Relaxed crystal structures

Ba5C2F2 (R-3m), relaxed in r2SCAN:
{"group": "R-3m", "cell": {"a": 4.484, "c": 57.178}, "sites": [["Ba", "3a", 0, 0, 0], ["Ba", "6c", 0, 0, 0.2021], ["Ba", "6c", 0, 0, 0.394], ["C", "6c", 0, 0, 0.489], ["F", "6c", 0, 0, 0.0462]]}

Ba5C2F2 (C2/m), relaxed in r2SCAN:
{"group": "C2/m", "cell": {"a": 13.651, "b": 4.081, "c": 10.308, "beta": 117.81}, "sites": [["Ba", "2a", 0, 0, 0], ["Ba", "4i", 0.2091, 0, 0.7992], ["Ba", "4i", 0.3878, 0, 0.6126], ["C", "4i", 0.1929, 0, 0.2799], ["F", "4i", 0.3983, 0, 0.077]]}

Ba5C2F2 (Cm), relaxed in r2SCAN:
{"group": "Cm", "cell": {"a": 8.057, "b": 4.297, "c": 18.182, "beta": 93.91}, "sites": [["Ba", "2a", 0, 0, 0], ["Ba", "2a", 0.3166, 0, 0.1683], ["Ba", "2a", 0.6094, 0, 0.3595], ["Ba", "2a", 0.9529, 0, 0.5785], ["Ba", "2a", 0.2789, 0, 0.7907], ["F", "2a", 0.3237, 0, 0.0132], ["F", "2a", 0.1543, -0.5, 0.0858], ["C", "2a", 0.0243, 0, 0.2433], ["C", "2a", 0.9002, 0, 0.2834]]}

Ba5C2F2 (Cm), relaxed in r2SCAN:
{"group": "Cm", "cell": {"a": 7.927, "b": 4.386, "c": 18.833, "beta": 86.53}, "sites": [["Ba", "2a", 0, 0, 0], ["Ba", "2a", 0.307, 0, 0.189], ["Ba", "2a", 0.026, 0, 0.3819], ["Ba", "2a", 0.6832, 0, 0.5885], ["Ba", "2a", 0.338, 0, 0.7914], ["F", "2a", 0.3226, 0, 0.0405], ["F", "2a", -0.0244, 0, 0.1354], ["C", "2a", 0.6031, 0, 0.2694], ["C", "2a", 0.7263, 0, 0.3093]]}

Ba5C2F2 (I4/mmm), relaxed in r2SCAN:
{"group": "I4/mmm", "cell": {"a": 4.347, "c": 35.794}, "sites": [["Ba", "2b", 0, 0, 0.5], ["Ba", "4e", 0, 0, 0.0974], ["Ba", "4e", 0, 0, 0.2921], ["C", "4e", 0, 0, 0.0177], ["F", "4d", 0, 0.5, 0.25]]}

Ba5C2F2 (P21/m), relaxed in r2SCAN:
{"group": "P2_1/m", "cell": {"a": 7.184, "b": 4.568, "c": 56.587, "beta": 92.87}, "sites": [["Ba", "2e", 0.2622, 0.25, 0.0007], ["Ba", "2e", 0.2106, 0.25, 0.0649], ["Ba", "2e", 0.7355, 0.75, 0.0662], ["Ba", "2e", 0.2015, 0.25, 0.1297], ["Ba", "2e", 0.6846, 0.75, 0.1302], ["Ba", "2e", 0.616, 0.25, 0.2069], ["Ba", "2e", 0.1206, 0.75, 0.1959], ["Ba", "2e", 1.1337, 0.25, 0.2628], ["Ba", "2e", 0.633, 0.75, 0.2741], ["Ba", "2e", 0.6598, 0.25, 0.3389], ["Ba", "2e", 0.1639, 0.75, 0.3316], ["Ba", "2e", 0.2015, 0.25, 0.4035], ["Ba", "2e", 0.7043, 0.75, 0.4052], ["Ba", "2e", 0.5693, 0.25, 0.4682], ["Ba", "2e", 0.0711, 0.75, 0.4681], ["C", "2e", 0.2359, 0.75, 0.0328], ["C", "2e", 0.4181, 0.75, 0.0294], ["C", "2e", 0.0537, 0.75, 0.0362], ["C", "2e", 0.7049, 0.25, 0.0984], ["C", "2e", 0.8863, 0.25, 0.0948], ["C", "2e", 0.5237, 0.25, 0.1025], ["F", "2e", 0.5576, 0.25, 0.4208], ["F", "2e", 0.0619, 0.75, 0.4204], ["F", "2e", 0.2219, 0.25, 0.4514], ["F", "2e", 0.7228, 0.75, 0.452], ["F", "2e", 0.9182, 0.25, 0.4844], ["F", "2e", 0.4186, 0.75, 0.4844]]}

Ba5C2F2 (C2/m), relaxed in r2SCAN:
{"group": "C2/m", "cell": {"a": 8.324, "b": 4.1, "c": 17.747, "beta": 98.08}, "sites": [["Ba", "4i", 0.3875, 0, 0.0959], ["Ba", "4i", 0.2075, 0, 0.2834], ["Ba", "2c", 0, 0, 0.5], ["F", "4i", 0.7539, 0, 0.1896], ["C", "4i", 0.0693, 0, 0.021]]}

Ba5C2F2 (Cm), relaxed in r2SCAN:
{"group": "Cm", "cell": {"a": 6.272, "b": 6.06, "c": 98.022, "beta": 89.52}, "sites": [["Ba", "2a", 0.87, 0, 0.9564], ["Ba", "2a", 0.3886, 0, 0.9855], ["Ba", "2a", 0.6379, 0, 0.0158], ["Ba", "2a", 0.1518, 0, 0.0388], ["Ba", "2a", 0.3994, 0, 0.0699], ["Ba", "2a", 0.9354, 0, 0.0964], ["Ba", "2a", 0.1841, 0, 0.1275], ["Ba", "2a", 0.6968, 0, 0.1504], ["Ba", "2a", 0.9474, 0, 0.1806], ["Ba", "2a", 0.4685, 0, 0.2101], ["Ba", "2a", 0.9605, 0, 0.2496], ["Ba", "2a", 0.4563, 0, 0.2808], ["Ba", "2a", 0.9521, 0, 0.3125], ["Ba", "2a", 0.448, 0, 0.3442], ["Ba", "2a", 0.9438, 0, 0.376], ["Ba", "2a", 0.4397, 0, 0.4077], ["Ba", "2a", 0.9356, 0, 0.439], ["Ba", "2a", 0.4308, 0, 0.478], ["Ba", "2a", 0.9261, 0, 0.5154], ["Ba", "2a", 0.4215, 0, 0.5528], ["Ba", "2a", 0.9169, 0, 0.5901], ["Ba", "2a", 0.4122, 0, 0.6273], ["Ba", "2a", 0.9075, 0, 0.6645], ["Ba", "2a", 0.4027, 0, 0.7017], ["Ba", "2a", 0.8978, 0, 0.7387], ["Ba", "2a", 0.393, 0, 0.7756], ["Ba", "2a", 0.8877, 0, 0.8123], ["Ba", "2a", 0.383, 0, 0.8489], ["Ba", "2a", 0.8778, 0, 0.8849], ["Ba", "2a", 0.3732, 0, 0.9205], ["C", "2a", -0.0199, 0, -0.0027], ["C", "2a", 0.0878, 0, 0.0091], ["C", "2a", 0.8767, 0, 0.9855], ["C", "2a", 0.7939, 0, 0.0556], ["C", "2a", 0.9089, 0, 0.0669], ["C", "2a", 0.6834, 0, 0.0439], ["C", "2a", 0.539, 0, 0.1103], ["C", "2a", 0.6497, 0, 0.122], ["C", "2a", 0.4254, 0, 0.099], ["C", "2a", 0.3556, 0, 0.1688], ["C", "2a", 0.4595, 0, 0.1805], ["C", "2a", 0.2482, 0, 0.1569], ["F", "4b", 0.2084, 0.2501, 0.265], ["F", "4b", 0.2042, 0.25, 0.2967], ["F", "4b", 0.2, 0.25, 0.3284], ["F", "4b", 0.1959, 0.25, 0.3601], ["F", "4b", 0.1918, 0.25, 0.3919], ["F", "4b", 0.1876, 0.25, 0.4235]]}
